Relaxed structures: I4/mcm Ta5Ge3(101) on P21/c MoO2(10-1)

1 cell of Ta5Ge3(101) on 2 of MoO2(10-1), with [1-1-1] along [111]; the film is strained by −1.6% and −3.5% in the plane and +2.0% along its normal. The learned potential PET-MAD placed the film on the substrate, for up to three pairs of terminations. DFT then relaxed up to 6 Å on each side of the interface, with the rest of the substrate held and the rest of the film rigid, and the same atoms of each slab alone.

The interface (18 Ge, 20 Mo, 40 O and 30 Ta atoms), relaxed in r2SCAN+rVV10:
108
Lattice="4.8651 5.5687 0 -4.8651 5.5687 0 0 0 40.32" pbc="T T F"
O -2.363 3.88 7.242
O 2.502 3.88 7.242
O -1.861 6.764 7.54
O 3.004 6.764 7.54
Mo -2.42 5.237 8.561
Mo 2.446 5.237 8.561
Mo -2.364 8.215 8.707
Mo 2.501 8.215 8.707
O -3.52 6.735 9.433
O 1.345 6.735 9.433
O 1.301 3.983 9.597
O 1.301 9.552 9.597
O -1.079 5.324 9.858
O 3.786 5.324 9.858
O -0.999 2.633 9.983
O -0.999 8.202 9.983
Mo 0.01 1.041 10.968
Mo 0.01 6.609 10.968
Mo -0.041 4.136 11.089
Mo -0.041 9.704 11.089
O 0.969 2.561 11.947
O 0.969 8.13 11.947
O -3.783 5.424 12.107
O 1.082 5.424 12.107
O -1.377 6.765 12.286
O 3.488 6.765 12.286
O -1.464 4.048 12.444
O 3.401 4.048 12.444
Mo -2.471 8.04 13.347
Mo 2.395 8.04 13.347
Mo -2.395 5.574 13.51
Mo 2.471 5.574 13.51
O -3.451 3.988 14.321
O 1.425 3.995 14.392
O 1.321 6.843 14.504
O -3.558 6.861 14.489
O -1.119 2.659 14.763
O -1.113 8.191 14.754
O -0.996 5.472 14.933
O 3.851 5.491 14.906
Mo 0.065 3.896 15.778
Mo 0.044 9.479 15.767
Mo -0.05 1.449 15.927
Mo 0.021 7.042 15.885
O -3.888 5.467 16.651
O 1.271 8.305 16.766
O 1.199 2.693 16.891
O 0.967 5.396 16.922
O -1.219 9.61 17.289
O 3.524 6.856 17.408
O -1.244 4.176 17.472
O -1.316 6.853 17.482
Mo 2.501 5.348 18.312
Mo 2.474 2.874 18.384
Mo -2.834 5.317 18.364
Mo -2.45 2.822 18.461
Ta -0.381 5.543 18.784
O 1.118 6.827 18.875
O 1.09 1.43 19.157
O 0.973 4.059 19.213
O 0.87 9.492 19.167
Ta -0.135 2.474 20.402
Ta -2.39 6.832 20.779
Ta -2.934 3.905 20.942
Ge 2.54 6.862 20.856
Ge -0.616 8.745 20.943
Ta 1.942 4.336 21.073
Ge -0.604 4.816 21.651
Ta 4.709 5.598 21.992
Ta 0.483 6.99 22.586
Ge 0.987 2.227 22.921
Ta -1.547 2.65 23.282
Ge 2.562 5.709 23.381
Ta -2.279 5.783 23.356
Ta -1.568 8.718 23.614
Ge 0.989 9.272 23.845
Ta 0.429 4.463 24.273
Ta -0.122 0.297 24.91
Ge -0.651 6.639 25.332
Ta 1.872 7.162 25.611
Ta -2.288 4.618 25.747
Ge 2.594 4.621 25.745
Ta -2.993 7.643 25.882
Ge -0.648 2.57 26.143
Ta -0.1 8.945 26.567
Ta 0.416 4.714 27.263
Ge -3.897 5.521 27.683
Ta 3.312 6.017 27.946
Ta -2.274 3.464 28.082
Ge 2.596 3.464 28.075
Ta -1.557 6.492 28.221
Ge 0.957 6.989 28.489
Ta 0.407 2.251 28.875
Ta -0.133 9.121 29.644
Ge -0.682 4.432 29.981
Ta 1.852 4.821 30.241
Ge -2.275 7.797 30.429
Ta 2.54 7.911 30.442
Ta -3.042 5.323 30.584
Ge 4.188 5.93 30.689
Ta -0.054 6.653 31.402
Ta 0.374 2.499 31.864
Ta -1.487 9.402 32.327
Ge 1.023 8.857 32.56
Ta -1.469 4.358 32.678
Ta 2.694 6.754 32.744
Ge -2.362 6.834 32.906
Ge 1.085 4.762 33.146

The strained slab of I4/mcm Ta5Ge3(101) alone (18 Ge and 30 Ta atoms), relaxed in r2SCAN+rVV10:
48
Lattice="4.8651 5.5687 0 -4.8651 5.5687 0 0 0 26.88" pbc="T T F"
Ta 0.079 6.385 6.841
Ta -0.177 2.346 7.364
Ge 2.499 6.602 7.486
Ge -0.824 8.722 7.485
Ta -2.561 6.775 7.874
Ta 1.725 9.142 7.953
Ta 1.738 4.128 8.284
Ge -0.829 4.603 8.506
Ta 4.591 5.449 8.795
Ta 0.319 6.816 9.45
Ge 0.816 2.02 9.963
Ta -1.722 2.508 10.117
Ta -2.423 5.596 10.288
Ge 2.442 5.592 10.316
Ta -1.707 8.592 10.51
Ge 0.826 9.108 10.723
Ta 0.263 4.307 11.173
Ta 4.605 5.685 11.835
Ge -0.815 6.47 12.258
Ta 1.707 6.99 12.523
Ta -2.453 4.446 12.659
Ge 2.428 4.449 12.657
Ta -3.158 7.471 12.794
Ge -0.814 2.398 13.055
Ta -0.265 8.773 13.479
Ta 0.251 4.542 14.175
Ge -4.062 5.348 14.595
Ta 3.147 5.844 14.858
Ta -2.439 3.291 14.994
Ge 2.431 3.292 14.987
Ta -1.723 6.319 15.133
Ge 0.792 6.817 15.401
Ta 0.242 2.079 15.787
Ta -0.298 8.949 16.556
Ge -0.848 4.26 16.893
Ta 1.686 4.649 17.153
Ge -2.44 7.625 17.341
Ta 2.374 7.739 17.354
Ta -3.207 5.151 17.496
Ge 4.023 5.758 17.601
Ta -0.219 6.481 18.314
Ta 0.209 2.327 18.776
Ta -1.652 9.23 19.239
Ge 0.858 8.685 19.472
Ta -1.634 4.186 19.59
Ta 2.529 6.582 19.656
Ge -2.527 6.661 19.817
Ge 0.919 4.59 20.057

The interface (18 Ge, 20 Mo, 40 O and 30 Ta atoms), relaxed in r2SCAN+rVV10:
108
Lattice="4.8651 5.5687 0 -4.8651 5.5687 0 0 0 40.32" pbc="T T F"
O -2.363 3.88 7.277
O 2.502 3.88 7.277
O -1.861 6.764 7.575
O 3.004 6.764 7.575
Mo -2.42 5.237 8.596
Mo 2.446 5.237 8.596
Mo -2.364 8.215 8.742
Mo 2.501 8.215 8.742
O -3.52 6.735 9.468
O 1.345 6.735 9.468
O 1.301 3.983 9.632
O 1.301 9.552 9.632
O -1.079 5.324 9.893
O 3.786 5.324 9.893
O -0.999 2.633 10.018
O -0.999 8.202 10.018
Mo 0.01 1.041 11.003
Mo 0.01 6.609 11.003
Mo -0.041 4.136 11.124
Mo -0.041 9.704 11.124
O 0.969 2.561 11.982
O 0.969 8.13 11.982
O -3.783 5.424 12.142
O 1.082 5.424 12.142
O -1.377 6.765 12.321
O 3.488 6.765 12.321
O -1.464 4.048 12.479
O 3.401 4.048 12.479
Mo -2.471 8.04 13.382
Mo 2.395 8.04 13.382
Mo -2.395 5.574 13.545
Mo 2.471 5.574 13.545
O -3.439 3.991 14.391
O 1.425 4.003 14.371
O -3.551 6.848 14.523
O 1.326 6.852 14.537
O -1.108 2.64 14.79
O -1.107 8.207 14.789
O -0.984 5.494 14.932
O 3.877 5.491 14.943
Mo 0.063 3.927 15.804
Mo 0.055 9.484 15.802
Mo -0.041 1.458 15.975
Mo -0.026 7.013 15.973
O -3.804 5.402 16.747
O 1.252 2.719 16.757
O 1.047 5.468 16.783
O 1.198 8.283 16.884
O -1.252 4.085 17.29
O -1.244 9.697 17.328
O -1.342 6.87 17.398
O 3.521 6.934 17.42
Mo -2.518 5.367 18.194
Mo 2.369 5.356 18.271
Mo -2.402 2.913 18.375
Mo 2.472 2.885 18.369
O -3.52 6.885 18.897
O 1.012 4.061 19.07
O 1.164 7.008 19.098
O 0.942 9.662 19.19
Ta -0.202 8.113 20.182
Ge -2.503 6.935 20.727
Ta 2.372 6.87 20.793
Ge -0.764 3.227 20.85
Ta 1.787 3.979 20.91
Ta -3.08 4.386 21.052
Ge 4.133 4.842 21.575
Ta -0.287 5.668 21.895
Ta 0.349 1.458 22.485
Ge 0.855 7.858 22.839
Ta -1.661 8.29 23.229
Ge -2.41 5.785 23.312
Ta 2.458 5.83 23.309
Ta -1.68 3.208 23.534
Ge 0.871 3.751 23.753
Ta 0.307 10.095 24.202
Ta -0.229 5.908 24.843
Ge -0.773 1.124 25.274
Ta -3.117 7.207 25.529
Ge -2.393 4.672 25.678
Ta 2.456 4.67 25.68
Ta 1.751 7.694 25.815
Ge -0.77 8.19 26.076
Ta -0.221 3.428 26.5
Ta 0.295 10.334 27.196
Ge 0.847 5.572 27.616
Ta -1.674 6.068 27.879
Ge -2.397 3.523 28.015
Ta 2.487 3.523 28.017
Ta 3.191 6.55 28.152
Ge 0.844 1.48 28.445
Ta 0.288 7.86 28.816
Ta -0.239 3.634 29.523
Ge -0.801 10.034 29.921
Ta -3.139 4.925 30.154
Ge 2.482 7.89 30.356
Ta -2.454 7.985 30.436
Ta 1.728 5.438 30.573
Ge -0.79 5.985 30.641
Ta -0.222 1.152 31.291
Ta 0.345 8.128 31.821
Ta -1.617 3.864 32.286
Ta 3.15 4.376 32.627
Ge 0.87 3.116 32.779
Ta -2.198 6.735 32.758
Ge -3.959 4.851 33.039
Ta 0.418 5.643 33.128
Ge 2.606 6.977 33.129

The strained slab of I4/mcm Ta5Ge3(101) alone (18 Ge and 30 Ta atoms), relaxed in r2SCAN+rVV10:
48
Lattice="4.8651 5.5687 0 -4.8651 5.5687 0 0 0 25.6" pbc="T T F"
Ta -0.216 8.048 6.457
Ge -2.443 6.756 6.585
Ge -0.734 3.196 6.704
Ta 2.289 6.935 6.859
Ta 1.846 3.771 6.976
Ge 4.138 4.937 7.156
Ta -3.054 4.231 7.341
Ta -0.195 5.585 7.789
Ta 0.395 1.378 8.406
Ge 0.907 7.71 8.997
Ta -1.614 8.261 9.031
Ta 2.57 5.722 9.217
Ge -2.317 5.782 9.297
Ta -1.606 3.181 9.482
Ge 0.929 3.683 9.701
Ta 0.377 10.069 10.112
Ta -0.156 5.835 10.824
Ge -0.732 1.069 11.208
Ta -3.078 7.152 11.483
Ge -2.353 4.612 11.629
Ta 2.495 4.61 11.631
Ta 1.791 7.634 11.766
Ge -0.73 8.13 12.027
Ta -0.181 3.368 12.45
Ta 0.334 10.274 13.146
Ge 0.886 5.512 13.566
Ta -1.635 6.008 13.829
Ge -2.358 3.463 13.966
Ta 2.526 3.463 13.968
Ta 3.23 6.49 14.102
Ge 0.883 1.42 14.396
Ta 0.327 7.8 14.767
Ta -0.199 3.574 15.474
Ge -0.761 9.974 15.871
Ta -3.099 4.865 16.104
Ge 2.521 7.83 16.307
Ta -2.415 7.925 16.386
Ta 1.767 5.378 16.524
Ge -0.751 5.925 16.592
Ta -0.183 1.093 17.242
Ta 0.384 8.068 17.771
Ta -1.577 3.804 18.237
Ta 3.189 4.316 18.577
Ge 0.909 3.056 18.729
Ta -2.158 6.675 18.708
Ge -3.92 4.791 18.99
Ta 0.458 5.583 19.078
Ge 2.645 6.917 19.08

The interface (18 Ge, 20 Mo, 40 O and 30 Ta atoms), relaxed in r2SCAN+rVV10:
108
Lattice="4.8651 5.5687 0 -4.8651 5.5687 0 0 0 40.32" pbc="T T F"
O -2.363 3.88 7.164
O 2.502 3.88 7.164
O -1.861 6.764 7.462
O 3.004 6.764 7.462
Mo -2.42 5.237 8.483
Mo 2.446 5.237 8.483
Mo -2.364 8.215 8.629
Mo 2.501 8.215 8.629
O -3.52 6.735 9.355
O 1.345 6.735 9.355
O 1.301 3.983 9.519
O 1.301 9.552 9.519
O -1.079 5.324 9.78
O 3.786 5.324 9.78
O -0.999 2.633 9.905
O -0.999 8.202 9.905
Mo 0.01 1.041 10.89
Mo 0.01 6.609 10.89
Mo -0.041 4.136 11.011
Mo -0.041 9.704 11.011
O 0.969 2.561 11.869
O 0.969 8.13 11.869
O -3.783 5.424 12.029
O 1.082 5.424 12.029
O -1.377 6.765 12.208
O 3.488 6.765 12.208
O -1.464 4.048 12.366
O 3.401 4.048 12.366
Mo -2.471 8.04 13.269
Mo 2.395 8.04 13.269
Mo -2.395 5.574 13.432
Mo 2.471 5.574 13.432
O -3.436 3.999 14.244
O 1.422 3.986 14.29
O 1.316 6.847 14.414
O -3.547 6.863 14.418
O -1.127 2.637 14.688
O -1.095 8.2 14.668
O -0.995 5.485 14.843
O 3.88 5.493 14.812
Mo 0.027 3.908 15.727
Mo 0.066 9.495 15.665
Mo -0.029 1.454 15.852
Mo -0.016 7.018 15.856
O 1.082 5.385 16.603
O -3.781 5.473 16.59
O 1.252 8.319 16.679
O 1.154 2.696 16.837
O -1.233 9.63 17.136
O -1.272 4.092 17.258
O -1.378 6.933 17.277
O 3.472 6.878 17.278
Mo 2.396 5.351 18.033
Mo -2.524 5.364 18.102
Mo -2.545 2.916 18.343
Mo 2.518 2.918 18.284
O 1.059 6.799 18.592
O 0.819 9.849 18.819
O -3.642 6.928 19.133
O 1.091 4.119 19.245
Ta -0.054 2.684 20.157
Ta 0.479 6.006 20.305
Ge -0.574 8.283 20.283
Ge 3.072 6.471 20.361
Ta -4.261 5.364 20.492
Ge -1.758 4.848 20.686
Ta 2.354 4.096 21.119
Ta 1.859 8.312 21.784
Ge 1.328 1.952 22.376
Ta -0.325 3.903 22.634
Ta -1.048 6.957 22.612
Ge -0.328 9.5 22.615
Ta 3.845 6.492 22.902
Ge 1.3 6.016 23.093
Ta -3.011 5.17 23.479
Ta 2.394 3.864 24.172
Ge -1.928 3.041 24.615
Ta 0.414 8.106 24.859
Ta -0.285 5.072 24.994
Ge -0.284 10.634 25.024
Ta 0.421 2.06 25.161
Ge -1.925 7.125 25.413
Ta 2.392 6.318 25.837
Ta -2.99 4.981 26.533
Ge 1.324 4.174 26.953
Ta -1.02 9.247 27.216
Ge -0.298 0.654 27.352
Ta -0.316 6.223 27.354
Ta -1.02 3.196 27.489
Ge 1.324 8.273 27.751
Ta -2.98 7.459 28.159
Ta 2.419 6.12 28.874
Ge -1.92 5.311 29.279
Ta 0.416 10.371 29.487
Ge -0.253 1.835 29.739
Ta -0.278 7.367 29.704
Ta 0.426 4.32 29.792
Ge 2.927 3.8 30.079
Ta -2.406 3.052 30.579
Ta -2.959 7.167 31.255
Ge 1.299 6.39 31.569
Ta 3.92 5.898 31.733
Ta -0.963 5.181 32.015
Ta -0.352 8.591 32.073
Ta 1.94 4.103 32.654
Ge -3.513 4.964 32.702
Ge -0.057 2.638 32.774
Ta 2.35 8.214 33.19

The strained slab of I4/mcm Ta5Ge3(101) alone (18 Ge and 30 Ta atoms), relaxed in r2SCAN+rVV10:
48
Lattice="4.8651 5.5687 0 -4.8651 5.5687 0 0 0 26.88" pbc="T T F"
Ge 3.052 6.468 6.906
Ge -0.425 8.443 7.026
Ta -0.129 2.883 7.155
Ta 0.502 5.991 7.243
Ge -1.853 4.928 7.493
Ta -4.413 5.439 7.628
Ta 2.349 4.134 8.116
Ta 1.88 8.324 8.58
Ge 1.287 1.981 9.244
Ta -1.053 6.97 9.36
Ta -0.356 3.969 9.511
Ge -0.314 9.466 9.527
Ta 3.814 6.49 9.704
Ge 1.278 6.061 9.97
Ta -3.015 5.202 10.334
Ta 2.363 3.898 11.075
Ge -1.949 3.072 11.478
Ta 0.393 8.131 11.722
Ta -0.313 5.107 11.869
Ge -0.306 10.673 11.875
Ta 0.391 2.097 12.035
Ge -1.947 7.161 12.279
Ta 2.369 6.354 12.703
Ta -3.012 5.016 13.399
Ge 1.301 4.21 13.819
Ta -1.043 9.283 14.082
Ge -0.32 0.69 14.218
Ta -0.339 6.259 14.22
Ta -1.043 3.232 14.355
Ge 1.302 8.309 14.617
Ta -3.003 7.495 15.025
Ta 2.396 6.156 15.74
Ge -1.942 5.347 16.145
Ta 0.393 10.407 16.353
Ge -0.276 1.871 16.605
Ta -0.3 7.403 16.57
Ta 0.404 4.356 16.658
Ge 2.905 3.836 16.945
Ta -2.429 3.088 17.445
Ta -2.982 7.203 18.121
Ge 1.277 6.426 18.436
Ta 3.897 5.934 18.599
Ta -0.985 5.217 18.881
Ta -0.374 8.627 18.939
Ta 1.917 4.138 19.521
Ge -0.08 2.674 19.64
Ge -3.536 5 19.568
Ta 2.327 8.25 20.056
